Relaxed structures: Cmcm NbB(010) on Cmcm NiB(010)

4 cells of NbB(010) on 5 of NiB(010), with [001] along [201]; the film is strained by +3.3% and +0.0% in the plane and −0.5% along its normal. The learned potential PET-MAD placed the film on the substrate, for up to three pairs of terminations. DFT then relaxed up to 6 Å on each side of the interface, with the rest of the substrate held and the rest of the film rigid, and the same atoms of each slab alone.

The interface (54 B, 24 Nb and 30 Ni atoms), relaxed in r2SCAN+rVV10:
108
Lattice="-5.8159 2.959 0 -2.9079 -5.918 0 0 0 35.84" pbc="T T F"
Ni -2.906 -5.177 6.805
Ni -5.814 -2.218 6.805
Ni -2.906 -2.218 6.805
Ni -5.814 0.741 6.805
Ni -2.906 0.741 6.805
B -7.269 -3.698 7.215
B -4.362 -3.698 7.215
B -7.269 -0.739 7.215
B -4.362 -0.739 7.215
B -1.453 -0.739 7.215
B -4.361 -5.177 8.243
B -7.269 -2.218 8.243
B -4.361 -2.218 8.243
B -1.453 -2.218 8.243
B -4.361 0.741 8.243
Ni -5.817 -3.698 8.852
Ni -2.91 -3.698 8.852
Ni -5.817 -0.739 8.852
Ni -2.91 -0.739 8.852
Ni -5.817 2.22 8.852
Ni -7.272 -2.219 10.34
Ni -4.364 -2.219 10.34
Ni -1.456 -2.219 10.34
Ni -4.364 0.74 10.34
Ni -1.456 0.74 10.34
B -5.816 -3.699 10.902
B -2.908 -3.699 10.902
B -5.816 -0.74 10.902
B -2.908 -0.74 10.902
B -5.816 2.219 10.902
B -2.913 -5.186 11.925
B -5.817 -2.222 11.898
B -2.892 -2.215 11.899
B -5.811 0.742 11.926
B -2.923 0.748 11.923
Ni -4.387 2.226 12.408
Ni -4.347 -3.705 12.461
Ni -7.261 -0.762 12.472
Ni -4.345 -0.712 12.479
Ni -1.461 -0.706 12.508
Ni -5.827 -2.296 13.89
Ni -2.858 -2.258 13.953
Ni -5.746 0.855 13.995
Ni -2.993 0.863 14.004
Ni -2.927 -5.234 14.053
B -4.345 -3.691 14.534
B -7.326 -0.853 14.505
B -4.194 -0.692 14.487
B -1.53 -0.738 14.674
B -4.542 2.068 15.296
B -1.48 -2.381 15.519
B -4.124 -2.051 15.557
B -1.679 0.78 15.637
B -7.309 -2.196 15.659
Ni -5.759 -0.898 15.782
Ni -5.584 -3.331 16.116
B -5.727 1.137 16.115
Ni -3.011 -3.76 16.17
Ni -3.829 0.348 16.379
Ni -1.571 -0.845 16.746
Nb -7.9 -3.248 17.819
Nb -3.688 -1.822 17.981
Nb -6.572 -0.182 17.987
Nb -4.997 -4.698 18.099
B -2.864 -3.952 18.797
B -5.788 -2.486 18.834
B -1.439 -0.998 18.803
B -4.291 0.465 18.776
B -7.241 -1.748 19.734
B -5.764 1.239 19.735
B -4.329 -3.207 19.834
B -2.894 -0.282 19.799
Nb -3.581 -5.438 20.512
Nb -6.513 -3.959 20.513
Nb -2.153 -2.487 20.524
Nb -5.078 -0.987 20.511
Nb -4.332 -3.217 22.358
Nb -7.237 -1.735 22.359
Nb -2.877 -0.256 22.351
Nb -5.788 1.221 22.356
B -3.604 -5.436 23.086
B -6.512 -3.956 23.086
B -2.151 -2.477 23.086
B -5.059 -0.997 23.086
B -5.059 -4.695 24.133
B -7.967 -3.216 24.133
B -3.605 -1.736 24.133
B -6.513 -0.257 24.133
Nb -2.878 -3.954 24.858
Nb -5.785 -2.475 24.858
Nb -1.424 -0.995 24.858
Nb -4.332 0.484 24.858
Nb -5.057 -4.696 26.676
Nb -7.965 -3.217 26.676
Nb -3.603 -1.737 26.676
Nb -6.511 -0.258 26.676
B -2.878 -3.957 27.408
B -5.786 -2.477 27.408
B -1.424 -0.998 27.408
B -4.332 0.482 27.408
B -4.332 -3.218 28.421
B -7.24 -1.738 28.421
B -2.878 -0.259 28.421
B -5.786 1.221 28.421
Nb -3.605 -5.435 29.12
Nb -6.513 -3.956 29.12
Nb -2.151 -2.476 29.12
Nb -5.059 -0.997 29.12

The strained slab of Cmcm NbB(010) alone (24 B and 24 Nb atoms), relaxed in r2SCAN+rVV10:
48
Lattice="-5.8159 2.959 0 -2.9079 -5.918 0 0 0 25.6" pbc="T T F"
Nb -5.057 -4.684 7.238
Nb -7.966 -3.203 7.238
Nb -3.604 -1.724 7.238
Nb -6.51 -0.246 7.238
B -2.876 -3.943 7.969
B -5.784 -2.464 7.969
B -1.422 -0.985 7.969
B -4.33 0.495 7.969
B -4.33 -3.204 8.943
B -7.238 -1.724 8.943
B -2.876 -0.245 8.943
B -5.784 1.234 8.943
Nb -3.603 -5.423 9.693
Nb -6.511 -3.944 9.693
Nb -2.149 -2.464 9.693
Nb -5.057 -0.985 9.693
Nb -4.33 -3.204 11.554
Nb -7.238 -1.724 11.554
Nb -2.876 -0.245 11.554
Nb -5.784 1.235 11.554
B -3.603 -5.423 12.277
B -6.511 -3.944 12.277
B -2.149 -2.464 12.277
B -5.057 -0.985 12.277
B -5.058 -4.683 13.325
B -7.966 -3.203 13.325
B -3.604 -1.724 13.325
B -6.512 -0.244 13.325
Nb -2.876 -3.942 14.05
Nb -5.784 -2.463 14.05
Nb -1.422 -0.983 14.05
Nb -4.33 0.496 14.05
Nb -5.056 -4.684 15.868
Nb -7.964 -3.205 15.868
Nb -3.602 -1.725 15.868
Nb -6.51 -0.246 15.868
B -2.876 -3.944 16.599
B -5.784 -2.465 16.599
B -1.422 -0.985 16.599
B -4.33 0.494 16.599
B -4.331 -3.206 17.613
B -7.239 -1.726 17.613
B -2.877 -0.247 17.613
B -5.785 1.233 17.613
Nb -3.603 -5.423 18.312
Nb -6.511 -3.943 18.312
Nb -2.149 -2.464 18.312
Nb -5.057 -0.984 18.312
